Relaxed point defects in Sc16Pt7Ge8 (P1)

Each is one defect in a periodic cell, named by the atoms that it adds and removes. Nearby atoms may have rearranged, and its site needn't be the most stable one. Unless it was free, the lattice is the bulk crystal's, which may come from another functional.

One interstitial H atom (Ge16HPt14Sc32, net moment 1 μB), relaxed in r2SCAN with the lattice free:
63
Lattice="-10.8948 -0.0719 -0.1228 -2.399 -8.3572 6.5671 6.2068 0.0751 13.3018" pbc="T T T"
Ge -4.308 -2.072 1.6
Sc -7.781 -2.107 3.653
Sc -2.315 -1.897 3.706
Pt -5.156 -2.065 4.454
Pt 0.306 -2.048 4.558
Pt -5.318 -6.275 4.876
Ge -3.514 -4.125 5.038
Ge -8.962 -4.222 5.076
Ge 1.88 -0.003 5.341
Ge -3.582 -0.021 5.531
Sc -6.38 -0.2 6.026
Sc -6.32 -3.986 6.07
Sc -0.889 -3.973 6.12
Sc -0.857 -0.144 6.204
Sc -9.158 -6.275 7.143
Sc 1.689 -2.197 7.146
Sc -3.694 -6.047 7.17
Sc -3.75 -2.248 7.166
Ge -6.437 -6.236 7.675
Ge -0.997 -6.222 7.807
Ge -6.638 -2.071 8.186
Ge -1.123 -2.08 8.255
Pt -4.797 -8.297 8.358
Pt -4.953 -4.156 8.704
Pt 0.54 -4.151 8.688
H -9.215 -7.498 8.81
Sc -2.218 -8.175 9.469
Sc -7.428 -8.104 9.521
Sc -7.736 -4.369 9.496
Sc -2.28 -4.32 9.558
Sc 0.795 -1.967 10.338
Sc -4.648 -1.903 10.292
Sc -4.821 -6.381 10.384
Sc 0.656 -6.359 10.36
Pt -2.027 -2.054 11.131
Pt 3.418 -1.996 11.189
Pt -7.635 -6.264 11.478
Pt -2.219 -6.283 11.471
Ge -5.846 -4.128 11.639
Ge -0.377 -4.148 11.709
Ge -0.478 -0.007 11.971
Ge 4.972 0.048 12.248
Sc -3.228 -3.99 12.69
Sc 2.171 -0.127 12.734
Sc 2.239 -3.915 12.78
Sc -3.205 -0.164 12.789
Sc -0.642 -2.248 13.701
Sc -0.594 -6.138 13.764
Sc -6.028 -6.046 13.777
Sc 4.805 -2.18 13.89
Ge -3.321 -6.228 14.421
Ge 2.106 -6.167 14.393
Ge -3.445 -2.087 14.839
Pt -7.136 -8.294 14.949
Pt -1.798 -4.177 15.261
Pt 3.598 -4.085 15.431
Sc -4.549 -8.159 16.074
Sc -4.618 -4.319 16.168
Sc 0.808 -4.318 16.194
Sc 1.153 -8.057 16.25
Sc -1.732 -6.307 17.018
Sc 3.738 -6.31 17.107
Pt -4.57 -6.277 18.106
